Relaxed structures from a DFT study of the aqueous equilibrium [Cr(C2H3N3)(H2O)5]³⁺ ⇌ [Cr(C2H3N3)(OH)(H2O)4]²⁺ + H⁺; ligand, in any protonation state: 1,2,4-triazole

They can include metastable forms and fragments. Learned potentials proposed many of the starting structures.

A dissolved species (2 C, 1 Cr, 13 H, 3 N and 5 O atoms, charge +3, quartet), relaxed in B3LYP-D4 in a continuum of water:
24
pbc="F F F"
Cr -0.096 -0.102 -0.862
C -0.3 0.907 3.066
N 0.759 0.059 3.194
C 1.025 -0.424 1.968
N 0.156 0.112 1.128
N -0.68 0.95 1.814
H -0.749 1.455 3.892
H 1.814 -1.13 1.72
O -0.464 -0.267 -2.833
O -1.616 1.182 -0.679
O 1.457 -1.353 -0.989
O -1.262 -1.699 -0.541
O 1.192 1.4 -1.178
H 1.26 -0.17 4.056
H 0.243 -0.625 -3.398
H -0.842 0.5 -3.299
H -2.492 0.882 -0.982
H -1.702 1.425 0.278
H 1.286 -2.275 -1.251
H 2.251 -1.054 -1.467
H -1.832 -1.983 -1.279
H -1.81 -1.723 0.264
H 1.201 1.788 -2.072
H 1.2 2.146 -0.551

A dissolved species (2 C, 1 Cr, 13 H, 3 N and 5 O atoms, charge +3, quartet), relaxed in B3LYP-D4 in a continuum of water:
24
pbc="F F F"
Cr 0.69 -0.445 0.285
C -2.518 1.981 -0.27
N -2.755 1.187 -1.352
C -1.776 0.266 -1.383
N -0.976 0.495 -0.356
N -1.439 1.574 0.348
H -3.145 2.823 0.021
H -1.668 -0.523 -2.123
O 2.326 -1.344 1.032
O 0.596 -1.765 -1.212
O 1.816 0.716 -0.895
O -0.441 -1.707 1.358
O 0.705 0.877 1.78
H -0.049 1.507 1.648
H 2.776 0.711 -0.727
H 0.029 -2.231 2.032
H 1.268 -1.721 -1.916
H 2.879 -0.86 1.672
H -3.527 1.273 -2.017
H 1.513 1.409 1.899
H -1.252 -1.372 1.781
H 1.559 1.647 -1.02
H 2.929 -1.792 0.412
H 0.461 -2.705 -0.995

A dissolved species (2 C, 1 Cr, 13 H, 3 N and 5 O atoms, charge +3, quartet), relaxed in B3LYP-D4 in a continuum of water:
24
pbc="F F F"
Cr 0.549 0.622 0.244
C -2.019 -1.763 -1.802
N -1.819 -2.632 -0.771
C -0.967 -2.037 0.083
N -0.665 -0.851 -0.414
N -1.324 -0.673 -1.6
H -2.664 -1.964 -2.655
H -0.598 -2.463 1.013
O 1.087 -0.435 1.85
O 2.055 -0.212 -0.785
O -0.951 1.4 1.315
O 0.022 1.614 -1.409
O 1.757 2.148 0.762
H -2.234 -3.561 -0.663
H 2.034 -0.62 1.985
H 0.712 -0.192 2.715
H 2.232 -1.162 -0.663
H 2.916 0.242 -0.746
H -0.799 2.281 1.702
H -1.845 1.416 0.926
H -0.625 1.052 -1.909
H -0.385 2.492 -1.29
H 1.976 2.264 1.704
H 1.557 3.032 0.405

A dissolved species (2 C, 1 Cr, 13 H, 3 N and 5 O atoms, charge +3, quartet), relaxed in B3LYP-D4 in a continuum of water:
24
pbc="F F F"
Cr -0.559 0.308 -0.341
C 1.953 -1.447 -0.302
N 1.099 -0.607 0.37
C 1.596 -0.533 1.611
N 2.685 -1.292 1.656
N 2.929 -1.878 0.462
H 1.83 -1.719 -1.347
H 1.195 0.04 2.444
O -0.881 1.136 1.445
O -0.25 -0.492 -2.145
O -2.19 1.246 -1.064
O 0.541 1.879 -0.898
O -1.649 -1.288 0.149
H 3.297 -1.452 2.458
H -1.65 0.832 1.961
H -0.854 2.108 1.509
H -0.872 -1.176 -2.453
H -0.091 0.115 -2.89
H -2.87 1.543 -0.434
H -2.652 0.858 -1.828
H 0.067 2.705 -1.105
H 1.325 2.123 -0.373
H -1.381 -1.833 0.911
H -2.616 -1.176 0.204

A dissolved species with 12 outer waters (2 C, 1 Cr, 37 H, 3 N and 17 O atoms, charge +3, quartet), relaxed in B3LYP-D4 in a continuum of water:
60
pbc="F F F"
Cr 0.619 -0.257 -0.428
C 3.168 -1.916 -0.933
N 2.526 -0.969 -0.183
C 3.415 -0.607 0.744
N 4.527 -1.311 0.543
N 4.393 -2.147 -0.511
H 2.714 -2.42 -1.782
H 3.277 0.13 1.53
O 0.626 0.312 1.48
O 0.621 -0.863 -2.326
O -1.25 0.497 -0.577
O 1.385 1.449 -1.066
O -0.033 -2.079 0.047
H 5.394 -1.273 1.079
H -0.042 -0.144 2.078
H 0.565 1.288 1.68
H -0.215 -1.29 -2.663
H 0.928 -0.211 -3.021
H -1.943 0.092 0.023
H -1.647 0.582 -1.491
H 0.794 2.015 -1.642
H 1.928 2.038 -0.46
H 0.18 -2.48 0.93
H -0.961 -2.349 -0.199
O 1.478 0.863 -4.156
H 1.152 0.677 -5.05
H 1.108 1.734 -3.931
O 2.775 2.949 0.585
H 3.019 3.814 0.22
H 2.033 3.126 1.209
O -1.124 -0.963 2.99
H -1.219 -0.676 3.932
H -0.689 -1.843 2.997
O 0.435 -3.187 2.448
H 0.188 -4.123 2.519
H 1.34 -3.132 2.795
O -2.179 0.802 -3.049
H -2.132 -0.151 -3.298
H -3.112 1.056 -3.125
O 0.45 2.93 1.988
H -0.269 3.204 1.364
H 0.181 3.215 2.874
O -2.988 -0.632 1.072
H -2.418 -0.769 1.874
H -3.773 -0.144 1.363
O -2.538 -2.666 -0.647
H -2.943 -2.015 -0.025
H -2.9 -3.535 -0.417
O -1.407 -0.177 5.588
H -0.7 0.415 5.89
H -2.225 0.319 5.749
O -0.264 2.86 -2.62
H -0.925 2.19 -2.895
H -0.695 3.32 -1.872
O -1.352 3.269 -0.004
H -2.256 3.565 0.181
H -1.414 2.297 -0.138
O -1.712 -1.875 -3.133
H -1.778 -2.562 -3.814
H -2.115 -2.246 -2.312

A dissolved species with 12 outer waters (2 C, 1 Cr, 37 H, 3 N and 17 O atoms, charge +3, quartet), relaxed in B3LYP-D4 in a continuum of water:
60
pbc="F F F"
Cr 0.562 -0.007 0.526
C 1.368 0.244 4.562
N 2.637 0.455 4.119
C 2.571 0.42 2.775
N 1.319 0.197 2.42
N 0.554 0.084 3.546
H 1.085 0.216 5.612
H 3.414 0.552 2.101
O -0.19 -0.249 -1.335
O -0.896 1.225 1.026
O 2.13 -1.186 0.043
O -0.386 -1.632 1.156
O 1.631 1.591 -0.061
H 3.494 0.615 4.701
H -0.383 -1.185 -1.631
H 0.31 0.197 -2.08
H -1.389 1.784 0.361
H -1.521 0.958 1.768
H 1.866 -2.115 -0.179
H 2.664 -0.821 -0.711
H -0.053 -2.477 0.759
H -1.386 -1.694 1.232
H 2.417 1.348 -0.608
H 1.133 2.272 -0.605
O -2.99 -1.857 1.409
H -3.222 -2.705 1.819
H -3.294 -1.921 0.466
O -0.974 -2.686 -2.104
H -0.961 -2.853 -3.059
H -1.928 -2.594 -1.854
O -3.493 -1.999 -1.256
H -3.43 -1.072 -1.604
H -4.318 -2.367 -1.606
O -2.245 0.331 3.077
H -1.359 0.067 3.42
H -2.619 -0.469 2.656
O -2.165 2.745 -0.754
H -2.614 2.052 -1.303
H -2.849 3.355 -0.44
O 1.096 1.108 -3.221
H 0.781 1.056 -4.136
H 0.834 1.996 -2.882
O 4.856 0.873 5.705
H 5.311 1.714 5.534
H 5.545 0.197 5.601
O 0.836 -3.52 -0.288
H 1.028 -4.458 -0.141
H 0.206 -3.456 -1.045
O -2.831 0.511 -2.079
H -2.841 0.592 -3.065
H -1.906 0.278 -1.85
O -2.932 0.728 -4.812
H -2.425 0.043 -5.275
H -2.578 1.564 -5.154
O 3.307 0.338 -1.801
H 4.213 0.424 -2.133
H 2.697 0.567 -2.539
O 0.336 3.241 -1.673
H -0.615 3.212 -1.401
H 0.588 4.176 -1.711

A dissolved species (2 C, 1 Cr, 12 H, 3 N and 5 O atoms, charge +2, quartet), relaxed in B3LYP-D4 in a continuum of water:
23
pbc="F F F"
Cr -0.366 -0.315 -0.783
C 0.905 0.992 2.88
N 2.042 1.319 2.206
C 1.844 0.966 0.92
N 0.637 0.445 0.822
N 0.039 0.459 2.054
H 0.757 1.156 3.946
H 2.56 1.091 0.112
O -1.545 -1.115 -2.254
O 1.135 -0.09 -1.852
O -1.096 1.508 -1.287
O 0.196 -2.195 -0.269
O -1.97 -0.478 0.523
H -0.509 -2.837 -0.077
H 0.954 -0.189 -2.8
H -1.643 -0.269 1.429
H -1.17 -1.853 -2.764
H -1.7 1.934 -0.653
H 2.883 1.748 2.595
H 0.819 -2.634 -0.873
H -0.439 2.18 -1.54
H -2.426 -1.335 0.571
H -1.906 -0.489 -2.905

A dissolved species (2 C, 1 Cr, 12 H, 3 N and 5 O atoms, charge +2, quartet), relaxed in B3LYP-D4 in a continuum of water:
23
pbc="F F F"
Cr -0.365 -0.23 -0.753
C 0.996 0.746 2.983
N 1.999 1.362 2.297
C 1.751 1.164 0.987
N 0.643 0.457 0.885
N 0.163 0.19 2.139
H 0.917 0.729 4.068
H 2.363 1.527 0.165
O -1.518 -1.009 -2.251
O 0.928 0.495 -1.872
O -1.468 1.469 -0.803
O 0.626 -1.997 -0.639
O -1.743 -0.949 0.622
H 0.103 -2.806 -0.503
H 0.721 0.401 -2.815
H -1.979 -1.891 0.578
H -1.087 -1.646 -2.847
H -1.297 2.067 -1.551
H 2.789 1.873 2.695
H 1.251 -2.183 -1.361
H -2.434 1.382 -0.723
H -1.38 -0.78 1.523
H -1.978 -0.369 -2.822

A dissolved species (2 C, 1 Cr, 12 H, 3 N and 5 O atoms, charge +2, quartet), relaxed in B3LYP-D4 in a continuum of water:
23
pbc="F F F"
Cr -0.657 -0.562 0.078
C 2.226 2.273 -0.562
N 2.82 1.706 0.525
C 2.014 0.701 0.925
N 0.977 0.663 0.112
N 1.105 1.65 -0.827
H 2.638 3.116 -1.114
H 2.196 0.044 1.772
O -1.295 0.641 -1.489
O 0.017 -1.529 1.512
O -2.36 -1.671 -0.132
O -1.655 0.713 1.299
O 0.258 -1.772 -1.268
H 3.702 1.985 0.957
H -1.55 0.208 -2.321
H -0.561 1.268 -1.698
H -0.597 -2.2 1.85
H -3.043 -1.556 0.552
H -2.247 -2.631 -0.244
H -2.471 1.116 0.955
H -1.853 0.388 2.194
H 0.509 -2.655 -0.946
H -0.174 -1.897 -2.13

A dissolved species (2 C, 1 Cr, 12 H, 3 N and 5 O atoms, charge +2, quartet), relaxed in B3LYP-D4 in a continuum of water:
23
pbc="F F F"
Cr -0.736 -0.291 -0.385
C 2.622 1.214 1.404
N 3.25 0.197 0.752
C 2.299 -0.469 0.067
N 1.143 0.123 0.297
N 1.339 1.183 1.138
H 3.127 1.934 2.046
H 2.464 -1.339 -0.563
O -0.107 -1.822 -1.229
O -1.283 1.458 0.584
O -1.136 -1.32 1.317
O -2.662 -0.567 -1.017
O -0.401 0.854 -2.027
H -2.036 1.421 1.198
H -0.393 0.389 -2.881
H -3.142 0.227 -1.314
H -0.767 -2.25 -1.796
H -1.879 -1.017 1.867
H 4.247 -0.023 0.775
H -3.259 -1.033 -0.407
H -1.23 -2.283 1.219
H -0.501 1.771 1.097
H -0.958 1.643 -2.142

A dissolved species (2 C, 1 Cr, 12 H, 3 N and 5 O atoms, charge +2, quartet), relaxed in B3LYP-D4 in a continuum of water:
23
pbc="F F F"
Cr 0.263 0.607 -0.214
C -0.816 -3.116 0.845
N -1.992 -2.582 1.262
C -1.846 -1.283 0.991
N -0.647 -1.032 0.439
N 0.021 -2.218 0.344
H -0.567 -4.175 0.909
H -2.583 -0.505 1.181
O 0.961 0.984 1.633
O 1.779 -0.615 -0.662
O -0.529 0.356 -2.044
O 1.328 2.208 -0.876
O -1.311 1.776 0.221
H 0.005 0.665 -2.797
H -1.202 2.456 0.909
H 1.782 1.503 1.699
H 0.829 2.98 -1.199
H 2.63 -0.436 -0.224
H 2.04 2.047 -1.52
H -0.861 -0.528 -2.282
H -1.788 2.189 -0.52
H 1.455 -1.519 -0.349
H 1.048 0.239 2.253

A dissolved species (2 C, 1 Cr, 12 H, 3 N and 5 O atoms, charge +2, quartet), relaxed in B3LYP-D4 in a continuum of water:
23
pbc="F F F"
Cr 0.052 -0.419 -0.552
C -0.367 1.507 2.948
N 0.558 2.39 2.494
C 0.854 1.918 1.28
N 0.15 0.808 1.003
N -0.641 0.541 2.082
H -0.847 1.572 3.924
H 1.568 2.354 0.582
O -1.348 0.738 -1.412
O 1.44 0.61 -1.576
O -0.111 -1.773 -2.058
O -1.29 -1.421 0.537
O 1.551 -1.525 0.209
H -1.931 0.311 -2.065
H -1.92 1.268 -0.829
H 1.152 1.117 -2.356
H 2.266 0.155 -1.816
H -0.899 -2.344 -2.088
H 0.052 -1.47 -2.969
H -1.369 -0.869 1.379
H -2.182 -1.509 0.156
H 1.568 -2.465 -0.046
H 1.693 -1.494 1.172

A dissolved species with 12 outer waters (2 C, 1 Cr, 36 H, 3 N and 17 O atoms, charge +2, quartet), relaxed in B3LYP-D4 in a continuum of water:
59
pbc="F F F"
Cr -0.834 -0.111 -0.559
C 2.414 2.331 -1.1
N 2.973 1.607 -0.095
C 2.045 0.701 0.271
N 0.972 0.868 -0.481
N 1.2 1.899 -1.35
H 2.914 3.149 -1.614
H 2.168 -0.037 1.059
O -1.276 1.192 -2.098
O -0.35 -1.294 0.861
O -2.646 -0.999 -0.774
O -1.609 1.24 0.693
O -0.057 -1.363 -1.957
H 3.945 1.728 0.317
H -1.383 0.717 -2.962
H -0.478 1.767 -2.19
H -1.123 -1.484 1.416
H -3.288 -0.821 -0.027
H -2.605 -2.002 -0.868
H -2.467 1.638 0.365
H -1.816 0.898 1.608
H 0.058 -2.297 -1.656
H -0.536 -1.345 -2.822
O -1.542 -0.624 -4.081
H -1.37 -0.574 -5.033
H -2.515 -0.772 -3.964
O -4.32 -0.417 1.21
H -3.746 -0.263 2
H -5.013 -1.038 1.48
O 1.364 -1.453 2.903
H 0.806 -1.398 2.08
H 1.81 -2.312 2.853
O -0.873 -1.363 4.481
H -1.242 -2.257 4.543
H -0.025 -1.466 3.977
O 0.098 -3.582 -0.44
H 0.85 -4.139 -0.195
H 0.042 -2.838 0.221
O -4.048 2.064 -0.014
H -4.417 1.227 0.342
H -4.194 2.018 -0.971
O 5.431 1.889 0.964
H 5.618 2.82 1.229
H 6.134 1.648 0.316
O 7.403 1.172 -0.86
H 7.124 1.278 -1.783
H 7.644 0.235 -0.787
O -4.088 -0.883 -3.195
H -4.596 -0.066 -3.314
H -3.699 -0.815 -2.296
O -2.438 0.303 3.057
H -2.706 0.999 3.676
H -1.874 -0.328 3.584
O -2.572 -3.625 -1.006
H -1.62 -3.826 -0.847
H -2.742 -3.895 -1.921
O 5.931 4.519 1.713
H 5.898 4.642 2.675
H 5.265 5.135 1.368
